Relaxed structures: F-43m BAs(100) on Fm-3m LuN(100)

4 cells of BAs(100) on 4 of LuN(100), with [011] along [011]; the film is strained by −1.4% and −1.4% in the plane and +0.8% along its normal. The learned potential PET-MAD placed the film on the substrate, for up to three pairs of terminations. DFT then relaxed up to 6 Å on each side of the interface, with the rest of the substrate held and the rest of the film rigid, and the same atoms of each slab alone.

The strained slab of F-43m BAs(100) alone (40 As and 40 B atoms), relaxed in r2SCAN+rVV10:
80
Lattice="6.6692 0 0 0 6.6692 0 0 0 38.4" pbc="T T F"
B 2.415 1.67 7.466
B 4.096 1.671 7.468
As 1.616 3.403 8.098
As 4.895 3.405 8.1
As 1.614 6.606 8.099
As 4.895 6.606 8.099
B 6.589 0.028 9.279
B 6.591 3.313 9.278
B 3.255 3.353 9.365
B 3.255 6.657 9.364
As 6.59 1.671 10.531
As 6.59 5.005 10.51
As 3.256 1.67 10.59
As 3.256 5.005 10.591
B 1.581 1.671 11.757
B 4.931 1.671 11.758
B 1.578 5.005 11.751
B 4.934 5.006 11.751
As 1.589 0.004 12.963
As 4.924 0.004 12.963
As 1.589 3.338 12.963
As 4.924 3.338 12.963
B 3.256 0.004 14.167
B 6.591 0.004 14.167
B 3.256 3.338 14.167
B 6.591 3.338 14.167
As 3.256 1.671 15.372
As 6.591 1.671 15.372
As 3.256 5.006 15.372
As 6.591 5.006 15.372
B 1.589 1.671 16.577
B 4.924 1.671 16.577
B 1.589 5.006 16.577
B 4.924 5.006 16.577
As 1.589 0.004 17.781
As 4.924 0.004 17.781
As 1.589 3.338 17.781
As 4.924 3.338 17.781
B 3.256 0.004 18.986
B 6.591 0.004 18.986
B 3.256 3.338 18.986
B 6.591 3.338 18.986
As 3.256 1.671 20.191
As 6.591 1.671 20.191
As 3.256 5.006 20.191
As 6.591 5.006 20.191
B 1.589 1.671 21.395
B 4.924 1.671 21.395
B 1.589 5.006 21.395
B 4.924 5.006 21.395
As 1.589 0.004 22.6
As 4.924 0.004 22.6
As 1.589 3.338 22.6
As 4.924 3.338 22.6
B 3.256 0.004 23.805
B 6.591 0.004 23.805
B 3.256 3.338 23.805
B 6.591 3.338 23.805
As 3.256 1.671 25.01
As 6.591 1.671 25.01
As 3.256 5.006 25.01
As 6.591 5.006 25.01
B 1.589 1.67 26.171
B 1.59 5.004 26.189
B 4.924 5.004 26.214
B 4.924 1.669 26.261
As 1.592 0.023 27.357
As 1.592 3.32 27.358
As 4.926 3.377 27.462
As 4.926 6.635 27.46
B 3.204 3.448 28.606
B 6.649 3.448 28.604
B 3.204 6.558 28.605
B 6.648 6.559 28.603
As 3.196 1.672 29.765
As 6.651 1.672 29.763
As 0.276 5.005 29.952
As 2.908 5.004 29.957
B 4.924 1.662 30.602
B 1.589 1.644 30.905

The interface (40 As, 40 B, 40 Lu and 40 N atoms), relaxed in r2SCAN+rVV10:
160
Lattice="6.6692 0 0 0 6.6692 0 0 0 60.48" pbc="T T F"
N 0.001 0.001 6.602
N 3.335 0.001 6.602
Lu 1.668 1.668 6.601
Lu 5.003 1.668 6.601
N 0.001 3.335 6.602
N 3.335 3.335 6.602
Lu 1.668 5.002 6.601
Lu 5.003 5.002 6.601
N 1.667 1.67 8.883
N 5.002 1.67 8.883
Lu 0.002 3.334 8.902
Lu 3.336 3.334 8.902
N 1.667 5.004 8.883
N 5.002 5.004 8.883
Lu 0.002 6.668 8.902
Lu 3.336 6.668 8.902
N 0 0 11.243
N 3.335 0 11.243
Lu 1.667 1.667 11.243
Lu 5.002 1.667 11.243
N 0 3.335 11.243
N 3.335 3.335 11.243
Lu 1.667 5.002 11.243
Lu 5.002 5.002 11.243
Lu 0 0 13.601
Lu 3.335 0 13.601
N 1.667 1.667 13.601
N 5.002 1.667 13.601
Lu 0 3.335 13.601
Lu 3.335 3.335 13.601
N 1.667 5.002 13.601
N 5.002 5.002 13.601
N 0 0 15.958
N 3.335 0 15.958
Lu 1.667 1.667 15.958
Lu 5.002 1.667 15.958
N 0 3.335 15.958
N 3.335 3.335 15.958
Lu 1.667 5.002 15.958
Lu 5.002 5.002 15.958
Lu 0 0 18.316
Lu 3.335 0 18.316
N 1.667 1.667 18.316
N 5.002 1.667 18.316
Lu 0 3.335 18.316
Lu 3.335 3.335 18.316
N 1.667 5.002 18.316
N 5.002 5.002 18.316
N 0 0 20.674
N 3.335 0 20.674
Lu 1.667 1.667 20.674
Lu 5.002 1.667 20.674
N 0 3.335 20.674
N 3.335 3.335 20.674
Lu 1.667 5.002 20.674
Lu 5.002 5.002 20.674
Lu 0 0 23.032
Lu 3.335 0 23.032
N 1.667 1.667 23.032
N 5.002 1.667 23.032
Lu 0 3.335 23.032
Lu 3.335 3.335 23.032
N 1.667 5.002 23.032
N 5.002 5.002 23.032
Lu 1.667 5.003 25.343
N 3.338 0.011 25.414
N 6.666 0.011 25.414
Lu 1.667 1.662 25.386
Lu 5.002 1.666 25.393
N 3.339 3.326 25.417
N 6.665 3.326 25.417
Lu 5.002 5.002 25.355
N 1.668 1.534 27.646
N 1.667 4.989 27.559
N 5.002 5.002 27.611
N 5.002 1.556 27.685
Lu 0.01 3.466 27.721
Lu 3.325 3.466 27.722
Lu 0.004 6.59 27.725
Lu 3.331 6.59 27.725
As 1.668 1.976 29.534
As 5.003 2.028 29.587
B 0.012 1.468 30.637
B 3.325 1.468 30.637
B 0.861 4.812 31.003
B 2.478 4.812 31.002
As 0.055 6.473 31.829
As 3.283 6.473 31.829
As 0.066 3.167 31.897
As 3.272 3.167 31.897
B 5.004 3.183 33.033
B 5.003 6.454 32.996
B 1.669 6.556 33.129
B 1.669 3.087 33.18
As 5.004 1.478 34.233
As 1.669 4.83 34.291
As 5.004 4.826 34.269
As 1.669 1.476 34.368
B 0.002 1.484 35.494
B 3.336 1.484 35.494
B 0.002 4.819 35.494
B 3.336 4.819 35.494
As 0.002 3.151 36.699
As 3.336 3.151 36.699
As 0.002 6.486 36.699
As 3.336 6.486 36.699
B 1.669 3.151 37.904
B 5.004 3.151 37.904
B 1.669 6.486 37.904
B 5.004 6.486 37.904
As 1.669 1.484 39.108
As 5.004 1.484 39.108
As 1.669 4.819 39.108
As 5.004 4.819 39.108
B 0.002 1.484 40.313
B 3.336 1.484 40.313
B 0.002 4.819 40.313
B 3.336 4.819 40.313
As 0.002 3.151 41.518
As 3.336 3.151 41.518
As 0.002 6.486 41.518
As 3.336 6.486 41.518
B 1.669 3.151 42.722
B 5.004 3.151 42.722
B 1.669 6.486 42.722
B 5.004 6.486 42.722
As 1.669 1.484 43.927
As 5.004 1.484 43.927
As 1.669 4.819 43.927
As 5.004 4.819 43.927
B 0.002 1.484 45.132
B 3.336 1.484 45.132
B 0.002 4.819 45.132
B 3.336 4.819 45.132
As 0.002 3.151 46.337
As 3.336 3.151 46.337
As 0.002 6.486 46.337
As 3.336 6.486 46.337
B 1.669 3.151 47.541
B 5.004 3.151 47.541
B 1.669 6.486 47.541
B 5.004 6.486 47.541
As 1.659 1.486 48.69
As 5.02 1.486 48.689
As 1.654 4.821 48.794
As 5.022 4.821 48.795
B 3.342 1.483 49.802
B 0.005 1.484 49.871
B 3.337 4.82 49.991
B 0.004 4.819 50.096
As 3.336 3.097 51.114
As 3.336 6.545 51.118
As 0.005 3.054 51.25
As 0.003 6.588 51.255
B 1.732 0.526 52.144
B 4.942 0.513 52.145
B 1.733 2.442 52.144
B 4.943 2.456 52.143
As 2.09 1.485 53.91
As 4.596 1.488 53.901

The strained slab of F-43m BAs(100) alone (40 As and 40 B atoms), relaxed in r2SCAN+rVV10:
80
Lattice="6.6692 0 0 0 6.6692 0 0 0 38.4" pbc="T T F"
As 1.669 2.195 7.076
As 5.004 2.063 7.173
B 0.017 1.528 8.152
B 3.321 1.528 8.151
B 0.851 4.788 8.653
B 2.487 4.788 8.653
As 0.04 6.519 9.334
As 3.297 6.519 9.333
As 0.018 3.147 9.464
As 3.32 3.147 9.464
B 5.003 6.457 10.519
B 5.003 3.182 10.63
B 1.669 6.493 10.636
B 1.669 3.07 10.712
As 5.003 1.466 11.788
As 1.669 4.803 11.833
As 5.003 4.837 11.814
As 1.669 1.44 11.878
B 0.002 1.468 13.031
B 3.336 1.468 13.031
B 0.002 4.802 13.031
B 3.336 4.802 13.031
As 0.002 3.135 14.236
As 3.336 3.135 14.236
As 0.002 6.469 14.236
As 3.336 6.469 14.236
B 1.669 3.135 15.44
B 5.003 3.135 15.44
B 1.669 6.469 15.44
B 5.003 6.469 15.44
As 1.669 1.468 16.645
As 5.003 1.468 16.645
As 1.669 4.802 16.645
As 5.003 4.802 16.645
B 0.002 1.468 17.85
B 3.336 1.468 17.85
B 0.002 4.802 17.85
B 3.336 4.802 17.85
As 0.002 3.135 19.055
As 3.336 3.135 19.055
As 0.002 6.469 19.055
As 3.336 6.469 19.055
B 1.669 3.135 20.259
B 5.003 3.135 20.259
B 1.669 6.469 20.259
B 5.003 6.469 20.259
As 1.669 1.468 21.464
As 5.003 1.468 21.464
As 1.669 4.802 21.464
As 5.003 4.802 21.464
B 0.002 1.468 22.669
B 3.336 1.468 22.669
B 0.002 4.802 22.669
B 3.336 4.802 22.669
As 0.002 3.135 23.873
As 3.336 3.135 23.873
As 0.002 6.469 23.873
As 3.336 6.469 23.873
B 1.669 3.135 25.078
B 5.003 3.135 25.078
B 1.669 6.469 25.078
B 5.003 6.469 25.078
As 1.659 1.469 26.227
As 5.019 1.469 26.226
As 1.654 4.805 26.331
As 5.022 4.805 26.332
B 3.341 1.467 27.339
B 0.005 1.467 27.408
B 3.337 4.803 27.528
B 0.004 4.803 27.633
As 3.336 3.081 28.651
As 3.336 6.528 28.655
As 0.004 3.038 28.787
As 0.003 6.571 28.792
B 1.732 0.509 29.681
B 4.942 0.497 29.682
B 1.733 2.425 29.681
B 4.943 2.44 29.68
As 2.09 1.468 31.447
As 4.596 1.471 31.438
